Relaxed surfaces of CsTe4Ni20Ta4Cu4 (P4/mmm)

Miller indices refer to the conventional cell with roughly a = 5.1 Å, c = 19.8 Å. A slab's termination, or an adsorbate's site, needn't be the most stable one. Unless it was free, the lattice is the bulk crystal's, which may come from another functional.

A (212) slab (5 Cs, 20 Cu, 100 Ni, 20 Ta and 20 Te atoms), relaxed in r2SCAN+rVV10 with the first 61 atoms held:
165
Lattice="11.571 0 0 2.3142 19.8976 0 0 0 27.4619" pbc="T T F"
Ta 3.471 6.256 11.732
Ni 9.257 6.288 11.724
Ni 5.207 8.138 11.877
Ni 10.993 8.137 11.876
Te 4.628 15.608 11.874
Te 1.157 9.942 12.04
Ni 6.364 17.412 12.037
Ni 12.15 17.412 12.038
Ta 2.314 19.298 12.181
Ni 8.1 19.262 12.19
Ni 1.736 1.193 12.348
Ni 7.521 1.192 12.347
Cu 3.471 2.961 12.52
Cu 9.257 2.961 12.52
Ni 5.206 4.729 12.691
Ni 10.992 4.729 12.692
Ni 1.157 6.557 12.849
Ta 6.943 6.521 12.858
Ni 2.893 8.407 13.002
Ni 8.678 8.407 13.002
Te 8.1 15.877 13
Te 4.628 10.211 13.165
Ni 4.049 17.682 13.163
Ni 9.835 17.682 13.163
Ni 11.571 19.531 13.316
Ta 5.786 19.563 13.308
Ni 5.206 1.462 13.473
Ni 10.992 1.462 13.474
Cu 1.157 3.23 13.645
Cu 6.943 3.23 13.645
Cs 2.314 13.179 13.645
Ni 2.893 4.998 13.816
Ni 8.679 4.998 13.817
Ni 4.628 6.827 13.975
Ta 10.414 6.795 13.982
Ni 6.364 8.676 14.127
Ni 12.15 8.676 14.127
Te 11.571 16.147 14.125
Te 8.1 10.48 14.291
Ni 7.522 17.951 14.288
Ni 13.307 17.951 14.288
Ni 3.471 19.8 14.441
Ta 9.257 19.836 14.432
Ni 2.893 1.731 14.598
Ni 8.679 1.731 14.599
Cu 4.628 3.499 14.77
Cu 10.414 3.499 14.77
Ni 6.364 5.267 14.943
Ni 12.149 5.267 14.942
Ta 2.314 7.059 15.109
Ni 8.1 7.096 15.1
Ni 4.049 8.945 15.252
Ni 9.835 8.945 15.253
Te 3.471 16.416 15.25
Te 11.571 10.749 15.416
Ni 5.207 18.22 15.414
Ni 10.992 18.22 15.414
Ni 4.628 0.172 15.566
Ta 10.414 0.203 15.559
Ni 0.578 2 15.724
Ni 6.364 2 15.725
Te 5.025 16.705 7.311
Te 2.675 7.05 7.397
Te 9.512 16.432 7.777
Cs 12.38 10.413 8.255
Ni 2.858 3.595 8.425
Ni 8.629 3.635 8.368
Ta 4.621 5.258 8.482
Ni 10.37 5.37 8.451
Ni 12.057 7.028 8.512
Ni 6.32 7.066 8.569
Ni 7.249 16.934 8.589
Ni 2.966 16.286 8.718
Ta 3.626 18.581 8.924
Ni 9.176 18.587 8.896
Ni 8.724 0.333 9.105
Ni 2.822 0.586 9.145
Cu 4.671 2.154 9.085
Cu 10.404 2.182 9.217
Ni 0.587 3.91 9.377
Ni 6.389 3.891 9.408
Ni 2.326 5.672 9.546
Ta 8.172 5.705 9.474
Ni 9.903 7.523 9.537
Ni 4.026 7.484 9.573
Te 5.733 9.286 9.575
Ni 10.909 17.02 9.73
Cs 7.395 13.585 9.927
Ni 5.223 16.968 9.88
Ni 12.835 18.704 9.95
Ta 6.919 18.888 9.904
Ni 0.543 0.706 10.086
Ni 6.347 0.731 10.131
Cu 8.106 2.361 10.27
Te 12.741 15.538 10.275
Cu 2.273 2.47 10.405
Ni 4.077 4.14 10.496
Ni 9.813 4.146 10.488
Ni 5.793 5.969 10.626
Ta 11.553 5.955 10.602
Ni 1.736 7.808 10.742
Ni 7.511 7.846 10.695
Te 9.293 9.581 10.744
Ni 8.605 17.204 10.862
Ni 2.948 17.199 10.955
Ta 10.393 19.028 11.049
Ni 4.631 19.055 11.108
Ni 9.856 0.914 11.238
Ni 4.081 0.984 11.26
Cu 5.813 2.703 11.443
Cu 11.572 2.709 11.412
Ni 1.739 4.477 11.631
Ni 7.548 4.466 11.576
Cu 8.082 3.747 15.839
Cu 2.317 3.744 15.871
Ni 9.805 5.479 16.027
Ni 4.019 5.547 16.058
Ni 11.564 7.308 16.19
Ta 5.8 7.32 16.253
Ni 1.669 9.153 16.34
Ni 7.585 9.146 16.441
Ni 2.891 18.551 16.55
Te 6.909 16.79 16.554
Ni 8.691 18.525 16.6
Ta 2.337 0.494 16.693
Ni 8.097 0.499 16.673
Ni 4.065 2.307 16.797
Ni 9.802 2.315 16.808
Cu 11.611 4.003 16.908
Cu 5.742 4.095 16.994
Te 3.465 10.787 17.033
Ni 7.558 5.733 17.1
Ni 1.785 5.776 17.174
Ni 3.369 7.675 17.346
Ta 9.26 7.482 17.385
Ni 10.977 9.385 17.426
Cs 8.802 12.733 17.396
Ni 5.305 9.316 17.585
Te 10.472 17.067 17.701
Ni 12.169 18.875 17.723
Ta 5.719 0.779 17.83
Ni 11.551 0.78 17.756
Ni 6.305 18.848 17.77
Ni 1.721 2.544 17.949
Ni 7.494 2.593 17.928
Cu 3.428 4.263 18.113
Ni 11.053 5.89 18.135
Cu 9.226 4.3 18.241
Ni 5.124 6.113 18.212
Ta 0.997 7.733 18.401
Ni 7 7.692 18.444
Ni 1.683 10.024 18.594
Ni 8.946 9.396 18.738
Ni 9.873 19.276 18.718
Ni 3.533 1.105 18.847
Ta 9.243 1.205 18.827
Ni 4.147 19.351 18.798
Ni 5.262 2.873 18.945
Ni 11.057 2.864 18.882
Cs 3.828 15.972 19.045
Cu 6.951 4.698 19.095
Cu 1.208 4.607 19.185
Te 6.685 9.86 19.552
Te 13.515 19.321 19.902
Te 11.183 9.639 19.988

A (100) slab (3 Cs, 12 Cu, 60 Ni, 12 Ta and 12 Te atoms), relaxed in r2SCAN+rVV10 with the first 33 atoms held:
99
Lattice="5.1747 0 0 0 19.3518 0 0 0 30.611" pbc="T T F"
Cu 0 0 13.365
Cu 2.587 0 13.365
Ni 0 3.421 13.365
Ta 2.587 3.389 13.365
Te 0 6.901 13.365
Te 0 12.451 13.365
Ni 0 15.93 13.365
Ta 2.587 15.963 13.365
Ni 1.294 1.68 14.658
Ni 3.881 1.68 14.658
Ni 1.293 5.184 14.659
Ni 3.881 5.184 14.659
Ni 1.293 14.167 14.659
Ni 3.881 14.167 14.659
Ni 1.294 17.672 14.658
Ni 3.881 17.672 14.658
Cu 0 0 15.952
Cu 2.587 0 15.952
Ta 0 3.384 15.952
Ni 2.587 3.421 15.952
Te 2.587 6.901 15.952
Cs 0 9.676 15.952
Te 2.587 12.451 15.952
Ni 2.587 15.93 15.952
Ta 0 15.968 15.952
Ni 1.294 1.68 17.246
Ni 3.881 1.68 17.246
Ni 1.293 5.184 17.245
Ni 3.881 5.184 17.245
Ni 1.293 14.167 17.245
Ni 3.881 14.167 17.245
Ni 1.294 17.672 17.246
Ni 3.881 17.672 17.246
Te 0 5.254 7.179
Te 0 14.098 7.179
Cu 2.587 0 8.138
Cu 0 0 8.279
Ni 0 3.105 8.268
Ta 2.587 3.216 8.319
Ta 2.587 16.135 8.319
Ni 0 16.247 8.268
Ni 1.304 5.019 9.386
Ni 3.871 5.019 9.386
Ni 1.304 14.333 9.386
Ni 3.871 14.333 9.386
Ni 1.34 1.555 9.543
Ni 3.835 1.555 9.543
Ni 1.34 17.796 9.543
Ni 3.835 17.796 9.543
Cs 0 9.676 10.194
Te 2.587 6.846 10.522
Te 2.587 12.505 10.522
Ta 0 3.329 10.757
Ni 2.587 3.363 10.78
Ta 0 16.023 10.757
Ni 2.587 15.989 10.78
Cu 0 0 10.876
Cu 2.587 0 10.901
Ni 1.297 5.188 11.999
Ni 3.878 5.188 11.999
Ni 1.297 14.163 11.999
Ni 3.878 14.163 11.999
Ni 1.289 1.683 12.123
Ni 3.886 1.683 12.123
Ni 1.289 17.668 12.123
Ni 3.886 17.668 12.123
Cu 0 0 18.485
Cu 2.587 0 18.49
Ni 0 3.42 18.495
Ta 2.587 3.383 18.548
Ni 0 15.932 18.495
Ta 2.587 15.969 18.548
Te 0 6.887 18.712
Te 0 12.465 18.712
Ni 1.28 1.615 19.774
Ni 3.895 1.615 19.774
Ni 1.28 17.736 19.774
Ni 3.895 17.736 19.774
Ni 1.324 5.143 19.879
Ni 3.85 5.143 19.879
Ni 1.324 14.209 19.879
Ni 3.85 14.209 19.879
Cu 2.587 0 21.1
Ta 0 3.309 21.056
Ni 2.587 3.322 21.055
Ta 0 16.042 21.056
Ni 2.587 16.03 21.055
Cu 0 0 21.218
Cs 0 9.676 21.404
Te 2.587 5.894 22.042
Te 2.587 13.458 22.042
Ni 1.321 1.681 22.332
Ni 3.854 1.681 22.332
Ni 1.321 17.67 22.332
Ni 3.854 17.67 22.332
Ni 1.236 4.021 22.984
Ni 3.939 4.021 22.984
Ni 1.236 15.331 22.984
Ni 3.939 15.331 22.984

A (211) slab (5 Cs, 20 Cu, 100 Ni, 20 Ta and 20 Te atoms), relaxed in r2SCAN+rVV10 with the first 71 atoms held:
165
Lattice="11.571 0 0 -4.6284 19.4897 0 0 0 29.4656" pbc="T T F"
Ni -0.578 2.561 12.418
Ni 5.207 2.561 12.417
Te 6.943 7.814 12.372
Ni -1.157 16.917 12.449
Ta 4.628 16.954 12.445
Ta 1.157 4.326 12.79
Ni 6.943 4.359 12.786
Ni 0.579 18.715 12.816
Ni 6.365 18.715 12.817
Te -1.157 13.462 12.862
Cu 1.157 0.962 13.192
Cu 6.943 0.962 13.192
Ni 2.893 6.178 13.151
Ni 8.678 6.178 13.15
Cs 4.628 10.707 13.192
Ni 0.578 15.235 13.233
Ni 6.364 15.235 13.233
Te -1.157 7.951 13.521
Ni 2.892 2.698 13.567
Ni 8.678 2.698 13.568
Ta -3.471 17.087 13.594
Ni 2.314 17.054 13.598
Ta 4.628 4.459 13.939
Ni 10.414 4.496 13.935
Te 2.314 13.599 14.011
Ni -1.736 18.852 13.966
Ni 4.05 18.852 13.966
Cu 4.628 1.099 14.341
Cu 10.414 1.099 14.341
Ni 0.578 6.316 14.3
Ni 6.364 6.316 14.3
Ni -1.735 15.372 14.382
Ni 4.05 15.372 14.382
Ni 0.579 2.836 14.715
Ni 6.365 2.836 14.716
Te 2.314 8.089 14.67
Ta 0 17.229 14.743
Ni 5.786 17.192 14.747
Ni 2.314 4.634 15.084
Ta 8.1 4.601 15.087
Ni -4.05 18.99 15.114
Ni 1.736 18.99 15.115
Te 5.786 13.737 15.16
Ni 4.05 6.453 15.448
Ni 9.836 6.453 15.449
Cu 2.314 1.237 15.49
Cu 8.1 1.237 15.49
Cs 0 10.981 15.49
Ni 1.735 15.51 15.531
Ni 7.521 15.51 15.531
Te 5.786 8.226 15.819
Ni 4.05 2.973 15.865
Ni 9.835 2.973 15.865
Ni -2.314 17.329 15.896
Ta 3.471 17.362 15.892
Ta 0 4.734 16.237
Ni 5.786 4.771 16.232
Te -2.314 13.874 16.309
Ni -0.579 19.127 16.264
Ni 5.206 19.127 16.263
Cu 0 1.374 16.639
Cu 5.786 1.374 16.639
Ni 1.735 6.59 16.597
Ni 7.521 6.59 16.598
Ni -0.578 15.647 16.679
Ni 5.207 15.647 16.68
Ni 1.736 3.111 17.014
Ni 7.521 3.11 17.013
Te 9.257 8.364 16.968
Ni 1.157 17.466 17.045
Ta 6.943 17.504 17.04
Te 8.526 5.241 7.544
Ni 4.528 3.586 8.344
Te -1.039 14.796 8.409
Ni 6.26 5.197 8.486
Cs 6.543 8.475 8.526
Cu 4.513 0.367 8.753
Ni 6.312 2.024 9.093
Ni 0.091 16.864 9.056
Ni 8.089 3.725 9.408
Ta 2.404 3.809 9.475
Ni 1.756 18.481 9.475
Ni 9.787 5.525 9.641
Ni 4.099 5.596 9.591
Te 2.934 14.524 9.688
Cu 2.225 0.511 9.75
Cu 8.163 0.606 9.842
Te -0.06 7.208 9.8
Cs 0.524 11.512 10.039
Ni 3.958 2.17 10.213
Ni 9.91 2.321 10.218
Te 7.24 14.594 10.163
Ta -2.173 16.647 10.206
Ni 3.463 16.862 10.174
Ta 5.794 3.967 10.475
Ni 0.057 4.061 10.523
Ni -0.642 18.513 10.62
Ni 5.209 18.472 10.631
Ni 1.767 5.828 10.757
Ni 7.521 5.822 10.824
Cu 0.032 0.668 10.929
Ni -0.492 15.02 10.934
Cu 5.779 0.699 10.959
Te 3.51 7.581 10.961
Ni 5.035 15.059 10.998
Ta 1.217 16.857 11.242
Ni 1.708 2.38 11.278
Ni 7.534 2.38 11.344
Ni 6.961 16.786 11.349
Ta 9.231 4.16 11.628
Ni 3.447 4.199 11.662
Ni -2.897 18.567 11.65
Ni 2.91 18.638 11.715
Ni -0.604 6.048 11.951
Ni 5.214 6.029 11.976
Cu 3.436 0.82 12.118
Cu 9.303 0.836 12.054
Ni -2.863 15.116 12.121
Ni 2.862 15.106 12.119
Ni -2.883 19.295 17.321
Ta 3.484 4.866 17.376
Ni 9.226 4.872 17.353
Ni 2.866 19.306 17.384
Cu 9.26 1.512 17.663
Ni 5.245 6.753 17.742
Te 1.113 14.177 17.715
Ni -0.638 6.652 17.817
Cu 3.448 1.529 17.871
Ni -2.897 15.81 17.897
Ni 2.893 15.878 17.922
Ni -0.578 3.205 18.143
Ni 5.174 3.214 18.152
Ta -1.139 17.681 18.177
Ni 4.62 17.675 18.172
Ni 1.134 5.015 18.44
Ni 5.21 0.005 18.499
Cs 6.858 11.07 18.509
Ni 6.346 19.484 18.499
Ta 6.923 4.877 18.572
Cu 1.198 1.624 18.909
Ni 8.622 6.735 18.862
Te 4.625 14.32 18.879
Cu 6.858 1.709 19.031
Te 2.48 7.101 19.025
Ni 0.55 16.134 19.143
Ni 6.366 16.083 19.129
Ni 8.741 3.233 19.177
Ni -3.501 17.886 19.192
Ni 2.873 3.446 19.267
Ta 2.29 17.939 19.318
Ni 8.694 0.216 19.534
Ni 4.561 5.23 19.531
Ta 10.319 5.048 19.601
Ni -1.728 19.47 19.684
Te 6.357 7.132 20.087
Ni 4.048 16.403 20.134
Cu 10.502 1.772 20.157
Ni 0.6 3.521 20.267
Te -3.281 14.863 20.292
Ni -1.7 16.73 20.299
Ni 0.159 18.136 20.424
Ta 5.727 18.167 20.402
Ni 0.759 5.87 20.552
Ni 0.66 0.111 20.746
Ni -3.921 17.084 21.296
